Relaxed surfaces of MoNiSi (Pnma)

Miller indices refer to the conventional cell with roughly a = 5.9 Å, b = 3.7 Å, c = 7.0 Å. A slab's termination, or an adsorbate's site, needn't be the most stable one. Unless it was free, the lattice is the bulk crystal's, which may come from another functional.

A (210) slab with C added as an adsorbate (1 C, 16 Mo, 16 Ni and 16 Si atoms), relaxed in RPBE with the first 28 atoms held:
49
Lattice="7.096 0 0 0 9.472 0 0 0 22.9701" pbc="T T F"
Si 6.242 2.167 6.026
Si 4.402 6.903 6.026
Mo 4.924 4.358 6.542
Mo 5.72 9.094 6.542
Ni 3.958 1.669 6.618
Ni 6.686 6.405 6.618
Ni 0.449 3.991 6.832
Ni 3.099 8.727 6.832
Si 2.664 3.483 7.218
Si 0.884 8.219 7.218
Mo 1.231 1.289 7.267
Mo 2.317 6.025 7.267
Si 4.364 0.357 8.451
Si 6.28 5.093 8.451
Mo 5.846 2.547 8.575
Mo 4.798 7.283 8.575
Ni 3.969 4.57 8.986
Ni 6.675 9.306 8.986
Ni 3.091 2.097 9.196
Ni 0.457 6.833 9.196
Mo 1.24 4.096 9.497
Mo 2.308 8.832 9.497
Si 0.877 1.58 9.73
Si 2.671 6.316 9.73
Si 4.425 3.156 10.74
Si 6.219 7.892 10.74
Mo 4.788 0.64 10.974
Mo 5.856 5.376 10.974
Ni 6.638 2.652 11.262
Ni 4.005 7.372 11.291
Ni 0.431 0.155 11.501
Ni 3.129 4.91 11.476
Mo 2.322 2.219 11.888
Mo 1.215 6.934 11.907
Si 0.841 4.367 12.02
Si 2.705 9.124 12.025
Si 6.186 1.268 13.16
Mo 4.649 3.36 13.208
Si 4.45 5.938 13.25
Mo 5.94 8.152 13.332
Ni 3.953 0.702 13.638
Ni 6.643 5.369 13.617
Ni 3.139 7.721 13.802
Ni 0.406 2.976 13.859
Mo 2.271 4.896 13.937
Mo 1.248 0.191 14.049
Si 2.609 2.403 14.531
Si 1.016 6.952 14.599
C 7.032 8.461 14.955

A (210) slab with C added as an adsorbate (1 C, 16 Mo, 16 Ni and 16 Si atoms), relaxed in RPBE with the first 28 atoms held:
49
Lattice="7.096 0 0 0 9.472 0 0 0 22.9701" pbc="T T F"
Si 6.242 2.167 6.026
Si 4.402 6.903 6.026
Mo 4.924 4.358 6.542
Mo 5.72 9.094 6.542
Ni 3.958 1.669 6.618
Ni 6.686 6.405 6.618
Ni 0.449 3.991 6.832
Ni 3.099 8.727 6.832
Si 2.664 3.483 7.218
Si 0.884 8.219 7.218
Mo 1.231 1.289 7.267
Mo 2.317 6.025 7.267
Si 4.364 0.357 8.451
Si 6.28 5.093 8.451
Mo 5.846 2.547 8.575
Mo 4.798 7.283 8.575
Ni 3.969 4.57 8.986
Ni 6.675 9.306 8.986
Ni 3.091 2.097 9.196
Ni 0.457 6.833 9.196
Mo 1.24 4.096 9.497
Mo 2.308 8.832 9.497
Si 0.877 1.58 9.73
Si 2.671 6.316 9.73
Si 4.425 3.156 10.74
Si 6.219 7.892 10.74
Mo 4.788 0.64 10.974
Mo 5.856 5.376 10.974
Ni 3.984 7.387 11.235
Ni 6.645 2.636 11.292
Ni 0.429 0.173 11.5
Ni 3.067 4.895 11.489
Mo 2.314 2.19 11.851
Si 0.836 4.391 12.037
Si 2.73 9.129 12.043
Mo 1.198 7 12.205
Si 4.427 5.896 13.142
Mo 5.827 8.191 13.127
Mo 4.683 3.356 13.186
Si 6.202 1.211 13.266
Ni 6.534 5.266 13.642
Ni 3.941 0.765 13.663
Ni 0.441 2.957 13.816
Ni 3.456 7.786 13.838
Mo 2.121 5.278 14.02
Mo 1.264 9.293 14.022
Si 2.622 2.547 14.404
C 1.833 7.306 14.512
Si 0.038 7.037 14.876

A (210) slab with C added as an adsorbate (1 C, 16 Mo, 16 Ni and 16 Si atoms), relaxed in RPBE with the first 28 atoms held:
49
Lattice="7.096 0 0 0 9.472 0 0 0 22.9701" pbc="T T F"
Si 6.242 2.167 6.026
Si 4.402 6.903 6.026
Mo 4.924 4.358 6.542
Mo 5.72 9.094 6.542
Ni 3.958 1.669 6.618
Ni 6.686 6.405 6.618
Ni 0.449 3.991 6.832
Ni 3.099 8.727 6.832
Si 2.664 3.483 7.218
Si 0.884 8.219 7.218
Mo 1.231 1.289 7.267
Mo 2.317 6.025 7.267
Si 4.364 0.357 8.451
Si 6.28 5.093 8.451
Mo 5.846 2.547 8.575
Mo 4.798 7.283 8.575
Ni 3.969 4.57 8.986
Ni 6.675 9.306 8.986
Ni 3.091 2.097 9.196
Ni 0.457 6.833 9.196
Mo 1.24 4.096 9.497
Mo 2.308 8.832 9.497
Si 0.877 1.58 9.73
Si 2.671 6.316 9.73
Si 4.425 3.156 10.74
Si 6.219 7.892 10.74
Mo 4.788 0.64 10.974
Mo 5.856 5.376 10.974
Ni 6.642 2.657 11.254
Ni 4.025 7.377 11.278
Ni 0.391 0.159 11.484
Ni 3.11 4.895 11.475
Mo 2.31 2.157 11.902
Mo 1.265 6.952 11.918
Si 0.827 4.39 12.015
Si 2.732 9.101 12.04
Si 6.216 1.303 13.202
Mo 4.751 3.434 13.193
Si 4.394 5.953 13.21
Mo 5.913 8.153 13.346
Ni 6.629 5.46 13.629
Ni 4.011 0.744 13.756
Mo 1.313 0.354 13.904
Ni 0.414 3.073 13.86
Mo 2.163 5.075 13.956
Ni 3.208 7.797 14.001
Si 2.667 2.561 14.453
Si 0.928 7.23 14.497
C 4.641 8.744 14.666

A (210) slab (16 Mo, 16 Ni and 16 Si atoms), relaxed in RPBE with the first 28 atoms held:
48
Lattice="7.096 0 0 0 9.472 0 0 0 22.9701" pbc="T T F"
Si 6.242 2.167 6.026
Si 4.402 6.903 6.026
Mo 4.924 4.358 6.542
Mo 5.72 9.094 6.542
Ni 3.958 1.669 6.618
Ni 6.686 6.405 6.618
Ni 0.449 3.991 6.832
Ni 3.099 8.727 6.832
Si 2.664 3.483 7.218
Si 0.884 8.219 7.218
Mo 1.231 1.289 7.267
Mo 2.317 6.025 7.267
Si 4.364 0.357 8.451
Si 6.28 5.093 8.451
Mo 5.846 2.547 8.575
Mo 4.798 7.283 8.575
Ni 3.969 4.57 8.986
Ni 6.675 9.306 8.986
Ni 3.091 2.097 9.196
Ni 0.457 6.833 9.196
Mo 1.24 4.096 9.497
Mo 2.308 8.832 9.497
Si 0.877 1.58 9.73
Si 2.671 6.316 9.73
Si 4.425 3.156 10.74
Si 6.219 7.892 10.74
Mo 4.788 0.64 10.974
Mo 5.856 5.376 10.974
Ni 6.638 2.637 11.276
Ni 4.006 7.374 11.276
Ni 0.422 0.166 11.485
Ni 3.126 4.902 11.485
Mo 2.3 2.19 11.898
Mo 1.247 6.926 11.899
Si 0.816 4.378 12.02
Si 2.732 9.114 12.021
Mo 4.776 3.446 13.205
Mo 5.87 8.181 13.205
Si 6.211 1.253 13.253
Si 4.434 5.989 13.252
Ni 3.997 0.743 13.641
Ni 6.647 5.479 13.641
Mo 1.375 0.371 13.932
Ni 0.412 3.063 13.859
Mo 2.173 5.108 13.932
Ni 3.136 7.798 13.858
Si 2.694 2.564 14.445
Si 0.855 7.3 14.447

A (210) slab with O added as an adsorbate (16 Mo, 16 Ni, 1 O and 16 Si atoms), relaxed in RPBE with the first 28 atoms held:
49
Lattice="7.096 0 0 0 9.472 0 0 0 22.9701" pbc="T T F"
Si 6.242 2.167 6.026
Si 4.402 6.903 6.026
Mo 4.924 4.358 6.542
Mo 5.72 9.094 6.542
Ni 3.958 1.669 6.618
Ni 6.686 6.405 6.618
Ni 0.449 3.991 6.832
Ni 3.099 8.727 6.832
Si 2.664 3.483 7.218
Si 0.884 8.219 7.218
Mo 1.231 1.289 7.267
Mo 2.317 6.025 7.267
Si 4.364 0.357 8.451
Si 6.28 5.093 8.451
Mo 5.846 2.547 8.575
Mo 4.798 7.283 8.575
Ni 3.969 4.57 8.986
Ni 6.675 9.306 8.986
Ni 3.091 2.097 9.196
Ni 0.457 6.833 9.196
Mo 1.24 4.096 9.497
Mo 2.308 8.832 9.497
Si 0.877 1.58 9.73
Si 2.671 6.316 9.73
Si 4.425 3.156 10.74
Si 6.219 7.892 10.74
Mo 4.788 0.64 10.974
Mo 5.856 5.376 10.974
Ni 6.63 2.646 11.287
Ni 4.021 7.38 11.318
Ni 0.42 0.168 11.483
Ni 3.128 4.915 11.47
Mo 2.34 2.229 11.906
Si 0.852 4.368 12.017
Mo 1.185 6.968 11.958
Si 2.7 9.114 12.028
Si 6.137 1.219 13.194
Mo 4.556 3.33 13.219
Si 4.481 5.927 13.261
Mo 6.036 8.074 13.254
Ni 3.922 0.663 13.649
Ni 6.667 5.352 13.618
Ni 0.359 2.936 13.849
Ni 3.11 7.652 13.822
Mo 2.317 4.807 13.938
Mo 1.214 0.121 13.964
Si 2.515 2.285 14.553
Si 1.031 6.871 14.62
O 0.093 8.228 15.129

A (210) slab with O added as an adsorbate (16 Mo, 16 Ni, 1 O and 16 Si atoms), relaxed in RPBE with the first 28 atoms held:
49
Lattice="7.096 0 0 0 9.472 0 0 0 22.9701" pbc="T T F"
Si 6.242 2.167 6.026
Si 4.402 6.903 6.026
Mo 4.924 4.358 6.542
Mo 5.72 9.094 6.542
Ni 3.958 1.669 6.618
Ni 6.686 6.405 6.618
Ni 0.449 3.991 6.832
Ni 3.099 8.727 6.832
Si 2.664 3.483 7.218
Si 0.884 8.219 7.218
Mo 1.231 1.289 7.267
Mo 2.317 6.025 7.267
Si 4.364 0.357 8.451
Si 6.28 5.093 8.451
Mo 5.846 2.547 8.575
Mo 4.798 7.283 8.575
Ni 3.969 4.57 8.986
Ni 6.675 9.306 8.986
Ni 3.091 2.097 9.196
Ni 0.457 6.833 9.196
Mo 1.24 4.096 9.497
Mo 2.308 8.832 9.497
Si 0.877 1.58 9.73
Si 2.671 6.316 9.73
Si 4.425 3.156 10.74
Si 6.219 7.892 10.74
Mo 4.788 0.64 10.974
Mo 5.856 5.376 10.974
Ni 6.651 2.644 11.284
Ni 4.002 7.371 11.27
Ni 0.413 0.169 11.482
Ni 3.109 4.908 11.498
Mo 2.315 2.193 11.889
Si 0.854 4.402 12.02
Mo 1.227 6.962 11.967
Si 2.728 9.125 12.001
Mo 4.751 3.401 13.184
Si 4.4 5.947 13.244
Mo 5.884 8.13 13.203
Si 6.207 1.219 13.259
Ni 4.003 0.708 13.644
Ni 6.612 5.453 13.575
Ni 0.433 3.031 13.8
Ni 3.151 7.799 13.787
Mo 1.366 0.361 13.933
Mo 2.169 5.024 14.102
Si 2.697 2.507 14.46
Si 0.866 7.368 14.524
O 1.512 6.109 15.546

A (210) slab with O added as an adsorbate (16 Mo, 16 Ni, 1 O and 16 Si atoms), relaxed in RPBE with the first 28 atoms held:
49
Lattice="7.096 0 0 0 9.472 0 0 0 22.9701" pbc="T T F"
Si 6.242 2.167 6.026
Si 4.402 6.903 6.026
Mo 4.924 4.358 6.542
Mo 5.72 9.094 6.542
Ni 3.958 1.669 6.618
Ni 6.686 6.405 6.618
Ni 0.449 3.991 6.832
Ni 3.099 8.727 6.832
Si 2.664 3.483 7.218
Si 0.884 8.219 7.218
Mo 1.231 1.289 7.267
Mo 2.317 6.025 7.267
Si 4.364 0.357 8.451
Si 6.28 5.093 8.451
Mo 5.846 2.547 8.575
Mo 4.798 7.283 8.575
Ni 3.969 4.57 8.986
Ni 6.675 9.306 8.986
Ni 3.091 2.097 9.196
Ni 0.457 6.833 9.196
Mo 1.24 4.096 9.497
Mo 2.308 8.832 9.497
Si 0.877 1.58 9.73
Si 2.671 6.316 9.73
Si 4.425 3.156 10.74
Si 6.219 7.892 10.74
Mo 4.788 0.64 10.974
Mo 5.856 5.376 10.974
Ni 6.652 2.612 11.281
Ni 3.979 7.405 11.287
Ni 0.452 0.172 11.517
Ni 3.142 4.917 11.482
Mo 2.296 2.205 11.836
Mo 1.25 6.905 11.871
Si 0.81 4.376 12.009
Si 2.681 9.156 12.059
Mo 4.857 3.463 13.182
Si 4.411 6.001 13.25
Mo 5.837 8.163 13.181
Si 6.228 1.216 13.283
Ni 3.931 0.764 13.646
Ni 6.628 5.451 13.636
Ni 0.471 3.039 13.824
Ni 3.086 7.835 13.845
Mo 2.162 5.153 13.927
Si 2.784 2.672 14.334
Si 0.823 7.269 14.405
Mo 1.293 0.345 14.458
O 1.111 0.598 16.124
